Relaxed crystal structures

Ba3TaNb4O15 (P4/mbm), relaxed in r2SCAN:
{"group": "P4/mbm", "cell": {"a": 12.647, "c": 3.986}, "sites": [["Ba", "2a", 0, 0, 0], ["Ba", "4g", 0.1696, 0.6696, 0], ["Ta", "2c", 0, 0.5, 0.5], ["Nb", "8j", 0.0775, 0.213, 0.5], ["O", "2d", 0, 0.5, 0], ["O", "4h", 0.2809, 0.7809, 0.5], ["O", "8i", 0.0775, 0.2089, 0], ["O", "8j", 0.0073, 0.6559, 0.5], ["O", "8j", 0.0695, 0.8601, 0.5]]}

BaNb4O5F (P4/mmm), relaxed in r2SCAN:
{"group": "P4/mmm", "cell": {"a": 4.224, "c": 8.216}, "sites": [["Ba", "1a", 0, 0, 0], ["Nb", "2e", 0, 0.5, 0.5], ["Nb", "2h", 0.5, 0.5, 0.2695], ["O", "1b", 0, 0, 0.5], ["O", "4i", 0, 0.5, 0.2414], ["F", "1c", 0.5, 0.5, 0]]}
